Relaxed crystal structures

MnCu (P4/mmm), relaxed in r2SCAN:
{"group": "P4/mmm", "cell": {"a": 3.076, "c": 2.817}, "sites": [["Mn", "1a", 0, 0, 0], ["Cu", "1d", 0.5, 0.5, 0.5]]}

MnGa (P4/mmm), relaxed in r2SCAN:
{"group": "P4/mmm", "cell": {"a": 2.78, "c": 3.654}, "sites": [["Mn", "1a", 0, 0, 0], ["Ga", "1d", 0.5, 0.5, 0.5]]}

ZrMn (P4/mmm), relaxed in r2SCAN:
{"group": "P4/mmm", "cell": {"a": 3.052, "c": 4.049}, "sites": [["Zr", "1a", 0, 0, 0], ["Mn", "1d", 0.5, 0.5, 0.5]]}

ZrMn (Pm-3m), no spin, relaxed in r2SCAN:
{"group": "Pm-3m", "cell": {"a": 3.174}, "sites": [["Zr", "1a", 0, 0, 0], ["Mn", "1b", 0.5, 0.5, 0.5]]}

MgMn (Pm-3m), relaxed in r2SCAN:
{"group": "Pm-3m", "cell": {"a": 3.289}, "sites": [["Mn", "1a", 0, 0, 0], ["Mg", "1b", 0.5, 0.5, 0.5]]}

MnSn (P4/mmm), relaxed in r2SCAN:
{"group": "P4/mmm", "cell": {"a": 3.588, "c": 3.087}, "sites": [["Mn", "1a", 0, 0, 0], ["Sn", "1d", 0.5, 0.5, 0.5]]}

ThMn (Pm-3m), relaxed in r2SCAN:
{"group": "Pm-3m", "cell": {"a": 3.677}, "sites": [["Mn", "1a", 0, 0, 0], ["Th", "1b", 0.5, 0.5, 0.5]]}

VZn (Pm-3m), relaxed in PBE:
{"group": "Pm-3m", "cell": {"a": 3.046}, "sites": [["V", "1a", 0, 0, 0], ["Zn", "1b", 0.5, 0.5, 0.5]]}
